Relaxed point defects in AlGeTe3 (R-3)

Each is one defect in a periodic cell, named by the atoms that it adds and removes. Nearby atoms may have rearranged, and its site needn't be the most stable one. Unless it was free, the lattice is the bulk crystal's, which may come from another functional.

One interstitial Te atom (Al10Ge10Te31, charge -3, atomic moments summing to 0.6 μB), loosely relaxed in r2SCAN+rVV10:
51
Lattice="0 -8.0063 -7.0866 10.4004 -6.0047 0 -3.4668 -10.0078 7.0866" pbc="T T T"
Te 9.194 -11.771 -5.415
Te 3.548 -9.948 -5.234
Te 6.384 -10.634 -5.145
Ge 0.014 -8.173 -4.944
Ge 3.557 -14.189 -4.308
Te 1.242 -14.089 -1.981
Te 1.251 -9.794 -1.954
Te 7.831 -18.029 -1.921
Te 8.173 -14.223 -1.928
Te 4.433 -12.011 -1.93
Te 8.13 -9.878 -1.924
Te 4.665 -8.087 -1.8
Te 1.016 -6.02 -1.807
Te 4.652 -15.985 -1.744
Ge 6.934 -12.056 -1.267
Ge -0.052 -11.944 -1.346
Ge 3.444 -18.037 -0.556
Ge 3.446 -6.034 -0.421
Al 0.029 -15.84 -0.195
Al 3.504 -13.927 -0.173
Al 3.482 -9.934 -0.163
Al 6.87 -8.08 -0.151
Al -0.002 -7.947 -0.191
Al -0.063 -4.085 -0.228
Al 6.901 -19.981 -0.112
Al 6.901 -16.007 -0.09
Ge 6.906 -12.038 1.133
Ge 0 -11.912 1.051
Te 2.148 -15.433 1.547
Te 8.981 -8.489 1.55
Te 6.045 -6.12 1.548
Te 2.54 -11.886 1.564
Te -1.259 -9.719 1.588
Te 2.182 -8.219 1.572
Te 6.089 -17.964 1.657
Te 5.605 -14.183 1.681
Te -1.287 -14.055 1.701
Te 5.572 -9.893 1.685
Te -0.953 -6.114 1.706
Te 1.726 -4.286 1.875
Ge 3.404 -17.89 2.016
Te -0.791 -17.169 1.97
Te 1.306 -14.039 5.208
Te 4.663 -16.1 5.345
Te -2.345 -12.108 5.279
Te 4.656 -12.068 5.33
Te 1.088 -9.869 5.269
Te -2.296 -7.928 5.386
Al 0.06 -12.045 6.301
Ge 7.005 -16.033 6.628
Al 3.514 -14.127 6.825

Al in place of one Ge atom (Al11Ge9Te30, charge -1), relaxed in r2SCAN+rVV10:
50
Lattice="0 -8.0063 -7.0866 10.4004 -6.0047 0 -3.4668 -10.0078 7.0866" pbc="T T T"
Al 6.962 -12.032 -7.065
Al 3.442 -9.982 -7.049
Al -0.001 -7.999 -5.619
Te 9.139 -16.242 -5.266
Te 5.997 -14.003 -5.263
Te 2.174 -11.841 -5.263
Te 9.098 -11.791 -5.262
Te 5.68 -10.199 -5.33
Te 2.566 -7.993 -5.281
Te 7.861 -18.044 -1.765
Te 4.712 -15.835 -1.78
Te 1.279 -14.186 -1.782
Te 8.217 -14.187 -1.779
Te 4.408 -12.029 -1.78
Te 1.241 -9.82 -1.756
Te 8.178 -9.81 -1.753
Te 4.772 -8.174 -1.748
Te 0.949 -6 -1.746
Ge 3.459 -18.032 -1.201
Ge -0.012 -12.021 -1.198
Ge 6.935 -12.006 -1.195
Ge 3.477 -6.003 -1.169
Al 6.939 -20.039 0.039
Al -0.021 -16.035 0.006
Al 6.929 -16.034 -0.017
Al 3.468 -14.013 0.005
Al 3.476 -10.014 -0.015
Al -0.006 -7.994 0.019
Al 0.007 -3.979 0.018
Al 6.958 -7.979 0.054
Ge 3.465 -18.014 1.194
Ge 0.001 -12.008 1.198
Ge 6.943 -11.999 1.199
Ge 3.475 -5.995 1.227
Te 5.993 -17.994 1.772
Te 2.2 -15.821 1.765
Te -1.237 -14.198 1.794
Te 5.695 -14.194 1.757
Te 2.529 -11.996 1.771
Te -1.287 -9.835 1.783
Te 5.633 -9.843 1.786
Te 2.221 -8.198 1.776
Te -0.934 -6.015 1.779
Te -2.192 -12.163 5.347
Te 4.765 -12.19 5.307
Te 0.931 -10.011 5.306
Te -2.23 -7.846 5.345
Te 4.431 -16.026 5.356
Te 1.257 -13.818 5.359
Ge 6.931 -16.02 6.135

Al in place of one Te atom (Al11Ge10Te29, charge +1), loosely relaxed in r2SCAN+rVV10:
50
Lattice="0 -8.0063 -7.0866 10.4004 -6.0047 0 -3.4668 -10.0078 7.0866" pbc="T T T"
Te 6.001 -14.039 -5.354
Te 9.018 -11.82 -5.365
Te 9.232 -16.17 -5.265
Te 2.249 -11.818 -5.324
Te 5.705 -10.241 -5.316
Ge 0.393 -7.902 -5.234
Al 3.443 -8.361 -4.758
Te 1.334 -14.068 -1.947
Te 4.458 -11.928 -1.915
Te 4.649 -8.152 -1.93
Te 7.78 -18.027 -1.844
Te 4.623 -15.819 -1.802
Te 8.186 -14.183 -1.828
Te 1.2 -9.809 -1.809
Te 8.181 -9.788 -1.81
Te 0.882 -5.955 -1.787
Ge -0.1 -11.984 -1.285
Ge 3.365 -18.009 -1.179
Ge 6.962 -11.987 -1.227
Ge 3.403 -5.997 -1.234
Al 0.025 -15.749 -0.329
Al 3.532 -13.805 -0.188
Al 6.9 -16.02 -0.064
Al 3.431 -10.018 -0.092
Al 3.553 -2.195 -0.105
Al 6.812 -20.031 -0.034
Al -0.048 -7.971 -0.032
Al -0.015 -3.933 0.004
Al 7.111 -8.011 0.053
Ge -0.051 -12.02 1.117
Ge 3.439 -18.012 1.221
Ge 6.898 -11.981 1.168
Ge 3.484 -6.036 1.161
Te 5.973 -17.976 1.745
Te -1.301 -14.247 1.685
Te 5.607 -14.192 1.678
Te 2.48 -12.051 1.691
Te -1.323 -9.842 1.742
Te 5.607 -9.791 1.676
Te 2.179 -8.211 1.712
Te -0.97 -5.999 1.755
Te 1.789 -16.068 1.85
Te 1.328 -13.903 5.243
Te 4.656 -12.155 5.23
Te -2.32 -7.846 5.324
Te 4.654 -16.08 5.399
Te -2.196 -12.143 5.387
Te 0.809 -10.031 5.374
Ge -3.319 -10.013 6.46
Al 3.535 -14.153 6.984

Al in place of one Te atom (Al11Ge10Te29, charge +3), loosely relaxed in r2SCAN+rVV10:
50
Lattice="0 -8.0063 -7.0866 10.4004 -6.0047 0 -3.4668 -10.0078 7.0866" pbc="T T T"
Ge 0.521 -8.035 -5.832
Te 9.384 -16.157 -5.356
Te 9.31 -11.967 -5.372
Te 2.148 -11.827 -5.402
Te 6.083 -13.872 -5.275
Te 5.029 -9.96 -5.102
Te 1.377 -14.031 -1.912
Te 7.804 -17.99 -1.793
Te 8.202 -14.228 -1.782
Te 4.48 -11.908 -1.841
Te 8.171 -9.852 -1.811
Te 1.287 -9.777 -1.772
Te 0.974 -6.033 -1.839
Te 4.573 -15.89 -1.65
Te 4.846 -8.161 -1.68
Ge -0.046 -11.934 -1.256
Ge 6.979 -12.039 -1.174
Ge 3.472 -6.05 -1.177
Ge 3.233 -17.989 -0.868
Al -0.124 -15.582 -0.406
Al 3.442 -2.411 -0.359
Al 3.592 -13.752 -0.152
Al -0.041 -4.048 -0.118
Al 6.805 -19.987 -0.034
Al 6.906 -16.026 0.028
Al 3.523 -9.982 0.026
Al -0.008 -7.996 -0.013
Al 7.058 -7.989 0.072
Ge 0.019 -11.983 1.145
Ge 6.944 -11.985 1.226
Ge 3.547 -5.996 1.211
Ge 3.27 -17.981 1.547
Al -0.262 -18.046 1.566
Te -1.339 -14.172 1.684
Te -0.909 -6.009 1.745
Te 5.889 -18.046 1.849
Te 5.636 -14.189 1.752
Te 2.526 -12.062 1.77
Te -1.296 -9.859 1.804
Te 5.702 -9.793 1.834
Te 2.235 -8.182 1.778
Te 1.484 -16.029 1.991
Te -2.205 -12.289 5.107
Te -2.365 -7.705 5.141
Te 1.433 -13.999 5.209
Te 4.66 -16.17 5.26
Te 4.557 -12.115 5.44
Te 0.692 -10.002 5.493
Ge -3.222 -10.04 5.934
Al 3.703 -14.33 6.912

Al in place of one Te atom (Al11Ge10Te29, charge -1), relaxed in r2SCAN+rVV10:
50
Lattice="0 -8.0063 -7.0866 10.4004 -6.0047 0 -3.4668 -10.0078 7.0866" pbc="T T T"
Ge 0.239 -8.004 -5.398
Te 9.146 -16.21 -5.338
Te 5.985 -13.999 -5.304
Te 2.177 -11.856 -5.318
Te 9.084 -11.843 -5.316
Te 5.715 -10.198 -5.313
Te 7.862 -18.047 -1.791
Te 4.696 -15.833 -1.797
Te 1.272 -14.172 -1.767
Te 8.204 -14.193 -1.8
Te 4.391 -12.033 -1.784
Te 1.239 -9.81 -1.777
Te 8.154 -9.825 -1.816
Te 4.76 -8.171 -1.815
Te 0.932 -6.007 -1.8
Ge 3.406 -18.039 -1.267
Ge -0.028 -11.993 -1.177
Ge 6.921 -12.013 -1.223
Ge 3.45 -6.03 -1.185
Al -0.008 -3.961 -0.055
Al 3.407 -2.163 -0.101
Al 6.935 -20.049 0.013
Al 6.903 -16.044 -0.034
Al 0.051 -15.863 0.02
Al 3.484 -14.016 0.008
Al 3.476 -10.024 -0.036
Al -0.023 -7.969 0.001
Al 6.963 -7.986 0.005
Al -0.706 -18.037 1.122
Ge 3.446 -18.023 1.127
Ge -0.023 -11.962 1.224
Ge 6.95 -12.002 1.172
Ge 3.46 -6.025 1.211
Te 5.971 -18.009 1.724
Te 5.648 -9.834 1.748
Te 2.213 -8.227 1.74
Te -0.926 -5.958 1.746
Te 2.298 -15.807 1.826
Te -1.231 -14.177 1.797
Te 5.688 -14.176 1.763
Te 2.515 -12.006 1.765
Te -1.319 -9.784 1.767
Te -2.317 -12.189 5.236
Te 0.901 -10 5.21
Te 1.262 -13.862 5.309
Te 4.75 -12.185 5.269
Te -2.283 -7.845 5.321
Te 4.546 -16.03 5.417
Ge 7.028 -16.03 6.28
Al 3.5 -14.032 7.078

Al in place of one Te atom (Al11Ge10Te29, charge +2, atomic moments summing to 0.5 μB), relaxed in r2SCAN+rVV10:
50
Lattice="0 -8.0063 -7.0866 10.4004 -6.0047 0 -3.4668 -10.0078 7.0866" pbc="T T T"
Te 2.248 -11.811 -5.406
Ge 0.526 -7.929 -5.386
Te 6.031 -14.006 -5.326
Te 9.121 -11.854 -5.324
Te 5.495 -10.137 -5.284
Te 9.383 -16.176 -5.215
Al 3.462 -8.287 -4.52
Te 1.339 -14.065 -1.943
Te 4.46 -11.899 -1.932
Te 4.568 -8.166 -1.939
Te 7.761 -18.024 -1.828
Te 4.606 -15.839 -1.775
Te 8.172 -14.183 -1.826
Te 1.189 -9.818 -1.796
Te 8.16 -9.769 -1.793
Te 0.877 -5.976 -1.821
Ge -0.112 -11.99 -1.283
Ge 6.958 -11.983 -1.224
Ge 3.39 -5.986 -1.249
Ge 3.322 -18.002 -1.115
Al -0.012 -15.744 -0.37
Al 3.556 -13.748 -0.228
Al 3.404 -10.016 -0.07
Al 7.074 -4.202 -0.08
Al 6.809 -20.019 -0.014
Al 6.884 -16.02 -0.039
Al -0.068 -7.97 -0.032
Al -0.018 -3.978 -0.047
Al 7.257 -8.022 0.192
Ge -0.049 -12.009 1.118
Ge 3.515 -6.036 1.143
Ge 6.89 -11.977 1.172
Ge 3.38 -17.978 1.287
Te -1.327 -14.221 1.685
Te 5.59 -14.184 1.686
Te 2.484 -12.056 1.693
Te -1.334 -9.842 1.747
Te 5.625 -9.766 1.685
Te 2.172 -8.188 1.709
Te -0.972 -5.989 1.75
Te 5.929 -17.978 1.783
Te 1.623 -16.092 1.877
Te 1.414 -13.972 5.194
Te -2.199 -12.194 5.284
Te 4.629 -12.156 5.309
Te 0.794 -10.033 5.338
Te -2.332 -7.806 5.269
Te 4.686 -16.129 5.426
Ge -3.235 -10.029 6.327
Al 0.102 -12.286 6.798

Ge in place of one Te atom (Al10Ge11Te29, charge +2), relaxed in r2SCAN+rVV10:
50
Lattice="0 -8.0063 -7.0866 10.4004 -6.0047 0 -3.4668 -10.0078 7.0866" pbc="T T T"
Te 6.014 -14.008 -5.361
Te 2.248 -11.789 -5.39
Te 9.025 -11.819 -5.375
Te 5.582 -10.155 -5.262
Ge 0.392 -7.884 -5.338
Te 9.287 -16.155 -5.247
Ge 3.57 -8.33 -4.45
Te 1.339 -14.081 -1.919
Te 4.46 -11.903 -1.938
Te 4.663 -8.143 -1.864
Te 7.776 -18.021 -1.842
Te 4.62 -15.834 -1.78
Te 8.174 -14.188 -1.834
Te 1.202 -9.817 -1.795
Te 8.158 -9.789 -1.814
Te 0.87 -5.971 -1.826
Ge -0.101 -11.993 -1.28
Ge 3.379 -5.986 -1.251
Ge 6.958 -11.993 -1.228
Ge 3.341 -18.006 -1.139
Al -0.012 -15.742 -0.317
Al 3.566 -13.748 -0.229
Al 3.406 -10.033 -0.06
Al 6.82 -20.016 -0.034
Al 6.905 -16.017 -0.048
Al -0.065 -7.97 -0.037
Al -0.025 -3.95 -0.039
Al 7.193 -8.02 0.129
Ge -0.055 -12.013 1.122
Ge 3.497 -6.025 1.142
Ge 6.892 -11.973 1.168
Ge 3.44 -17.995 1.261
Te -1.317 -14.233 1.698
Te 5.6 -14.184 1.678
Te 2.478 -12.069 1.7
Te 5.604 -9.779 1.681
Te 2.163 -8.181 1.712
Te -0.97 -5.983 1.742
Te 5.974 -17.978 1.763
Te -1.318 -9.833 1.751
Te 1.705 -16.12 1.922
Te 1.387 -13.959 5.179
Te -2.21 -12.165 5.319
Te 4.642 -12.151 5.267
Te -2.326 -7.82 5.291
Te 4.653 -16.145 5.36
Te 0.791 -10.031 5.392
Ge -3.306 -10.014 6.369
Al 0.104 -12.302 6.812
Al 3.588 -14.234 6.927

Ge in place of one Te atom (Al10Ge11Te29, charge -2), loosely relaxed in r2SCAN+rVV10:
50
Lattice="0 -8.0063 -7.0866 10.4004 -6.0047 0 -3.4668 -10.0078 7.0866" pbc="T T T"
Ge 0.339 -7.986 -5.738
Te 9.204 -16.149 -5.363
Te 9.15 -11.884 -5.351
Ge 2.767 -8.042 -5.383
Te 5.995 -13.99 -5.287
Te 2.153 -11.839 -5.278
Te 5.724 -10.198 -5.332
Te 7.907 -18.033 -1.778
Te 4.735 -15.836 -1.786
Te 8.229 -14.194 -1.789
Te 4.39 -12.035 -1.772
Te 1.252 -9.832 -1.766
Te 8.166 -9.824 -1.792
Te 4.764 -8.177 -1.762
Te 0.949 -6.015 -1.778
Te 1.229 -14.245 -1.737
Ge 3.457 -18.039 -1.252
Ge 0.017 -12.032 -1.152
Ge 6.925 -12.02 -1.212
Ge 3.475 -5.996 -1.184
Al 6.96 -20.055 0.006
Al -0.129 -19.901 -0.012
Al -0.112 -16.166 0.016
Al 6.928 -16.049 -0.022
Al 3.443 -14.051 0.002
Al 3.478 -10.015 -0.007
Al 0.008 -7.981 0.017
Al 6.965 -7.962 0.02
Al 0.021 -3.956 -0.042
Ge 3.46 -18.021 1.146
Ge -0.015 -12.019 1.246
Ge 6.953 -12.019 1.183
Ge 3.464 -5.983 1.213
Te 5.994 -18.018 1.732
Te 2.239 -15.839 1.783
Te -1.239 -14.235 1.794
Te 5.681 -14.199 1.75
Te 2.533 -12.016 1.773
Te -1.292 -9.811 1.768
Te 5.676 -9.841 1.776
Te 2.237 -8.203 1.758
Te -0.924 -5.96 1.756
Te -2.252 -12.182 5.221
Te 0.986 -10.007 5.155
Te -2.26 -7.818 5.24
Te 4.41 -16.022 5.344
Te 4.793 -12.186 5.27
Te 1.207 -13.772 5.37
Ge 6.942 -16.007 6.028
Al 3.493 -14.01 7.07

Ge in place of one Te atom (Al10Ge11Te29, charge +1, atomic moments summing to 0.5 μB), loosely relaxed in r2SCAN+rVV10:
50
Lattice="0 -8.0063 -7.0866 10.4004 -6.0047 0 -3.4668 -10.0078 7.0866" pbc="T T T"
Ge 0.433 -7.931 -5.441
Te 9.271 -16.143 -5.298
Te 6.033 -14.027 -5.273
Te 2.203 -11.813 -5.317
Te 9.096 -11.836 -5.318
Te 5.776 -10.287 -5.254
Ge 3.219 -8.711 -5.052
Te 1.349 -14.041 -1.928
Te 4.488 -11.87 -1.91
Te 7.813 -18.002 -1.836
Te 4.642 -15.821 -1.772
Te 8.212 -14.18 -1.811
Te 1.251 -9.782 -1.767
Te 8.199 -9.786 -1.783
Te 0.943 -5.973 -1.77
Te 4.78 -8.139 -1.743
Ge -0.067 -11.949 -1.254
Ge 6.987 -11.985 -1.209
Ge 3.457 -6.001 -1.165
Ge 3.354 -17.997 -1.134
Al 0.007 -15.784 -0.415
Al 3.583 -13.741 -0.245
Al 6.811 -19.997 -0.028
Al 6.91 -16.016 -0.049
Al 3.481 -9.989 -0.014
Al -0.025 -7.959 -0.004
Al 7.001 -4.105 -0.039
Al -0.007 -3.949 -0.02
Al 7.038 -7.979 0.052
Ge -0.036 -12.016 1.144
Ge 6.919 -11.988 1.187
Ge 3.519 -6.008 1.23
Ge 3.356 -18.002 1.277
Te -1.353 -14.196 1.684
Te 5.612 -14.192 1.681
Te 2.499 -12.108 1.714
Te 5.923 -17.952 1.75
Te -1.309 -9.831 1.75
Te 5.65 -9.819 1.767
Te 2.198 -8.193 1.756
Te -0.95 -5.986 1.773
Te 1.418 -16.283 1.881
Te 0.864 -10 5.216
Te 1.342 -13.893 5.271
Te -2.238 -12.162 5.266
Te 4.668 -12.133 5.275
Te -2.324 -7.803 5.271
Te 4.585 -16.041 5.395
Ge 7.062 -16.017 6.284
Al -0.015 -12.129 6.826

Ge in place of one Te atom (Al10Ge11Te29, charge -1, atomic moments summing to 0.5 μB), loosely relaxed in r2SCAN+rVV10:
50
Lattice="0 -8.0063 -7.0866 10.4004 -6.0047 0 -3.4668 -10.0078 7.0866" pbc="T T T"
Ge 0.255 -7.999 -5.694
Ge 2.735 -8.02 -5.668
Te 9.189 -16.179 -5.345
Te 6.001 -14.007 -5.297
Te 9.142 -11.87 -5.328
Te 2.167 -11.847 -5.295
Te 5.744 -10.228 -5.314
Te 7.883 -18.03 -1.784
Te 4.708 -15.838 -1.775
Te 8.221 -14.196 -1.783
Te 4.396 -12.031 -1.77
Te 1.253 -9.818 -1.77
Te 8.168 -9.829 -1.797
Te 4.756 -8.18 -1.788
Te 0.949 -6.019 -1.785
Te 1.267 -14.195 -1.75
Ge 3.43 -18.038 -1.235
Ge -0.005 -12.007 -1.179
Ge 6.928 -12.02 -1.209
Ge 3.468 -6.014 -1.178
Al 6.934 -20.037 0.006
Al -0.016 -15.986 0.004
Al 6.922 -16.041 -0.018
Al 3.477 -14.026 0.023
Al 3.481 -10.019 -0.011
Al -0.001 -7.984 0.016
Al 6.968 -7.977 0.001
Al 0.004 -3.976 -0.044
Al 3.408 -2.046 -0.001
Ge 3.448 -18.022 1.162
Ge -0.007 -11.998 1.218
Ge 6.955 -12.01 1.186
Ge 3.472 -6.006 1.218
Te 5.979 -18.013 1.74
Te 2.243 -15.82 1.804
Te -1.24 -14.209 1.776
Te 5.696 -14.192 1.768
Te 2.525 -12.005 1.781
Te -1.296 -9.817 1.778
Te 5.671 -9.833 1.766
Te 2.226 -8.21 1.767
Te -0.922 -5.968 1.757
Te -2.239 -12.195 5.25
Te 4.459 -16.024 5.342
Te 4.763 -12.185 5.276
Te 0.91 -10.01 5.272
Te -2.258 -7.813 5.283
Te 1.242 -13.817 5.352
Ge 6.973 -16.018 6.058
Al 3.508 -14.032 7.073

Te in place of one Al atom (Al9Ge10Te31, charge -1), loosely relaxed in r2SCAN+rVV10:
50
Lattice="0 -8.0063 -7.0866 10.4004 -6.0047 0 -3.4668 -10.0078 7.0866" pbc="T T T"
Al 3.468 -10.038 -7.068
Ge -0.001 -7.969 -5.854
Te 2.282 -11.942 -5.46
Te 5.832 -13.998 -5.426
Te 9.159 -16.156 -5.277
Te 9.076 -11.827 -5.26
Te 2.523 -8.012 -5.276
Te 5.665 -10.224 -5.249
Ge 3.537 -6.058 -2.494
Te 7.962 -14.265 -1.916
Te 1.377 -9.928 -1.882
Te 0.798 -5.894 -1.825
Te 7.869 -18.03 -1.734
Te 4.649 -15.862 -1.749
Te -2.222 -15.8 -1.72
Te 1.292 -14.182 -1.723
Te 4.437 -12.056 -1.697
Te 8.216 -9.788 -1.664
Te 4.852 -8.376 -1.725
Ge 3.421 -18.051 -1.151
Ge -0.005 -12.002 -1.156
Ge 6.967 -11.997 -1.134
Al 0.009 -16.021 0.044
Al 6.892 -16.028 0.007
Al 3.505 -10.023 0.036
Te 0.017 -7.949 -0.002
Al 6.911 -4.039 0.019
Al 6.906 -20.001 0.079
Al 3.483 -14.005 0.061
Al 6.921 -7.965 0.077
Al 0.034 -3.95 0.052
Ge 3.474 -5.998 0.306
Ge 3.433 -18.054 1.24
Ge 0.028 -11.985 1.242
Ge 6.964 -12.009 1.266
Te 2.408 -8.101 1.716
Te 5.952 -17.985 1.82
Te 2.203 -15.84 1.825
Te -1.237 -14.186 1.785
Te 5.712 -14.205 1.839
Te 2.553 -11.983 1.821
Te -1.416 -9.947 1.94
Te 5.67 -9.851 1.874
Te -0.934 -5.831 1.983
Te 4.403 -16.022 5.327
Te -2.184 -12.158 5.32
Te 1.357 -13.696 5.356
Te 4.78 -12.174 5.364
Te 0.9 -9.983 5.36
Ge 6.923 -15.997 5.921

Te in place of one Al atom (Al9Ge10Te31, charge -3), loosely relaxed in r2SCAN+rVV10:
50
Lattice="0 -8.0063 -7.0866 10.4004 -6.0047 0 -3.4668 -10.0078 7.0866" pbc="T T T"
Te 9.109 -11.801 -5.481
Te 5.655 -10.206 -5.493
Te 2.534 -7.97 -5.477
Te 9.142 -16.163 -5.37
Te 5.986 -14.039 -5.361
Te 2.196 -11.86 -5.413
Ge 0.001 -7.952 -4.208
Te 4.71 -15.817 -1.954
Te 1.44 -9.972 -2.009
Te 0.946 -5.799 -1.952
Te 7.891 -17.991 -1.865
Te 1.281 -14.204 -1.88
Te 7.999 -14.11 -1.875
Te 4.794 -8.234 -1.879
Te 4.548 -12.059 -1.798
Te 8.151 -9.877 -1.788
Ge 3.432 -18.013 -1.415
Ge 0.022 -12.013 -1.31
Ge 3.475 -6.074 -1.313
Ge 6.924 -11.921 -0.381
Al -0.04 -16.001 -0.153
Al 6.975 -20.05 -0.123
Al 6.897 -15.956 -0.119
Al 3.51 -13.965 -0.142
Al 3.544 -10.112 -0.126
Te -0.081 -7.957 -0.072
Al 7.036 -7.974 -0.107
Al 6.916 -4.156 -0.078
Al -0.045 -3.813 -0.108
Ge 3.447 -18.042 0.984
Ge 0.015 -11.986 1.096
Ge 3.461 -6.05 1.096
Te 2.206 -15.832 1.546
Te 5.976 -18.01 1.56
Te 5.717 -9.882 1.574
Te -1.238 -14.176 1.675
Te 5.669 -14.194 1.655
Te 2.53 -12.025 1.713
Te -0.981 -5.81 1.657
Te -1.437 -9.949 1.833
Te 2.422 -8.313 1.775
Ge 6.905 -12.017 2.949
Te 4.737 -12.191 5.167
Te 0.889 -10.037 5.157
Te 4.492 -16.03 5.33
Te 1.251 -13.874 5.251
Te -2.26 -12.076 5.32
Te -2.27 -7.907 5.275
Ge 6.917 -15.98 6.687
Al -0.07 -12.038 6.967

Te in place of one Al atom (Al9Ge10Te31, charge -5), loosely relaxed in r2SCAN+rVV10:
50
Lattice="0 -8.0063 -7.0866 10.4004 -6.0047 0 -3.4668 -10.0078 7.0866" pbc="T T T"
Te 9.168 -11.865 -5.563
Te 2.527 -7.974 -5.56
Te 2.162 -11.853 -5.479
Te 5.671 -10.209 -5.534
Te 5.985 -14.044 -5.417
Ge 0.05 -8.027 -4.127
Te 0.944 -5.778 -2.05
Te 4.705 -15.813 -1.978
Te 8.025 -14.104 -1.986
Te 1.315 -10.033 -1.974
Te 7.969 -18.039 -1.864
Te 4.507 -12.043 -1.894
Te 8.162 -9.859 -1.885
Te 4.792 -8.218 -1.923
Te 1.218 -14.142 -1.836
Ge 3.462 -18.01 -1.417
Ge 3.442 -6.073 -1.368
Ge 0.011 -12.075 -0.461
Ge 6.899 -11.949 -0.432
Al 6.917 -16.051 -0.255
Al 3.474 -10.08 -0.251
Al 6.98 -19.998 -0.212
Al -0.003 -15.922 -0.177
Al 3.445 -13.957 -0.217
Te -0.066 -8.056 -0.155
Al 7.046 -7.973 -0.186
Al -0.075 -3.855 -0.173
Al 6.977 -4.145 -0.102
Ge 3.461 -18.022 0.985
Ge 3.449 -6.041 1.049
Te 5.706 -14.13 1.449
Te 5.722 -9.889 1.446
Te 5.994 -18.015 1.552
Te 2.217 -15.825 1.571
Te -1.251 -14.148 1.558
Te 2.469 -11.993 1.55
Te 9.165 -8.124 1.635
Te -1.025 -5.812 1.577
Te -1.415 -9.934 1.689
Te 2.419 -8.307 1.726
Ge -0.014 -12.055 2.9
Ge 6.926 -11.949 2.949
Te 4.709 -12.218 5.143
Te 1.284 -13.895 5.227
Te 0.925 -10.006 5.156
Te -2.259 -7.904 5.238
Te 4.518 -16.016 5.267
Te -2.246 -12.062 5.273
Ge 6.929 -15.95 6.691
Al -0.065 -12.026 6.945

Te in place of one Al atom (Al9Ge10Te31, charge -2, atomic moments summing to 0.6 μB), loosely relaxed in r2SCAN+rVV10:
50
Lattice="0 -8.0063 -7.0866 10.4004 -6.0047 0 -3.4668 -10.0078 7.0866" pbc="T T T"
Ge 0.003 -7.974 -5.869
Te 5.85 -13.948 -5.455
Te 2.28 -11.957 -5.444
Te 9.149 -16.154 -5.288
Te 9.099 -11.815 -5.3
Te 2.533 -8.008 -5.302
Te 5.676 -10.212 -5.249
Ge 3.498 -6.045 -2.426
Te 7.819 -14.295 -2.035
Te 1.344 -9.883 -1.859
Te 7.892 -18.033 -1.771
Te 4.681 -15.856 -1.775
Te 0.736 -5.902 -1.828
Te 1.294 -14.171 -1.721
Te 4.427 -12.028 -1.66
Te 4.84 -8.369 -1.726
Te 8.193 -9.805 -1.617
Ge 3.416 -18.016 -1.164
Ge 0.01 -11.975 -1.161
Ge 6.97 -12.049 -1.111
Al 6.921 -19.983 0.043
Al 0.012 -16.012 0.028
Al 6.918 -16.014 -0.023
Al 3.497 -14.007 0.048
Al 3.48 -10.004 0.035
Al 6.915 -4.032 -0.017
Al 3.463 -2.053 0.016
Al 6.879 -7.969 0.086
Te -0.017 -7.896 0.054
Al 0.04 -3.956 0.055
Ge 3.479 -6.038 0.405
Ge 3.443 -18.048 1.227
Ge 0.026 -11.984 1.237
Ge 6.997 -12.011 1.299
Te 5.965 -18.002 1.81
Te 2.198 -15.845 1.819
Te -1.249 -14.185 1.765
Te 5.728 -14.215 1.83
Te 2.543 -12.008 1.817
Te -1.426 -9.971 1.944
Te 5.627 -9.869 1.896
Te 2.644 -8.14 1.862
Te -0.894 -5.853 2.011
Te 4.403 -16.037 5.291
Te 1.35 -13.681 5.348
Te -2.187 -12.165 5.309
Te -2.224 -7.816 5.346
Te 4.778 -12.149 5.36
Te 0.889 -9.981 5.361
Ge 6.911 -16.012 5.908

Te in place of one Al atom (Al9Ge10Te31, charge -4, atomic moments summing to 0.6 μB), loosely relaxed in r2SCAN+rVV10:
50
Lattice="0 -8.0063 -7.0866 10.4004 -6.0047 0 -3.4668 -10.0078 7.0866" pbc="T T T"
Te 9.098 -11.802 -5.466
Te 5.621 -10.214 -5.512
Te 2.514 -7.966 -5.494
Te 5.959 -14.039 -5.392
Te 2.175 -11.881 -5.44
Ge 0.003 -7.929 -4.136
Te 1.001 -5.633 -2.17
Te 1.464 -9.958 -2.023
Te 4.723 -15.82 -1.921
Te 1.277 -14.175 -1.869
Te 4.798 -8.227 -1.888
Te 7.903 -17.98 -1.846
Te 8.055 -14.144 -1.824
Te 4.556 -12.069 -1.793
Te 8.137 -9.884 -1.812
Ge 3.42 -18.01 -1.421
Ge 3.434 -6.056 -1.396
Ge 0.029 -11.97 -1.269
Ge 6.951 -11.947 -0.371
Al -0.032 -15.991 -0.16
Al -0.05 -3.856 -0.153
Al 6.983 -20.036 -0.091
Al 6.927 -15.965 -0.065
Al 3.506 -13.962 -0.139
Al 3.558 -10.109 -0.125
Te -0.018 -8.012 -0.056
Al 7.042 -7.977 -0.109
Al 6.916 -4.159 -0.084
Ge 3.433 -18.063 0.974
Ge 3.437 -6.057 1.025
Ge -0.016 -11.953 1.146
Te 2.21 -15.841 1.544
Te 5.946 -18.007 1.597
Te -1.205 -14.196 1.645
Te 5.735 -9.887 1.567
Te -0.957 -5.868 1.618
Te 5.673 -14.174 1.679
Te 2.525 -12.021 1.712
Te 9.156 -8.151 1.683
Te 2.427 -8.311 1.774
Te -1.602 -10.107 2.013
Ge 6.956 -12.013 2.976
Te 0.877 -10.021 5.141
Te 1.272 -13.865 5.248
Te 4.755 -12.178 5.178
Te 4.493 -16.029 5.325
Te -2.279 -12.042 5.332
Te -2.277 -7.895 5.281
Ge 6.912 -15.974 6.714
Al -0.092 -12.044 6.957
